Relaxed crystal structures

GaAlB2O6 (C2/c), relaxed in r2SCAN:
{"group": "C2/c", "cell": {"a": 8.591, "b": 8.07, "c": 4.586, "beta": 102.72}, "sites": [["Al", "4e", 0, 0.8991, 0.25], ["Ga", "4e", 0, 0.3018, 0.25], ["B", "8f", 0.2994, 0.0853, 0.2072], ["O", "8f", 0.1208, 0.0872, 0.1354], ["O", "8f", 0.3744, 0.2315, 0.3582], ["O", "8f", 0.3516, 0.0578, 0.9137]]}
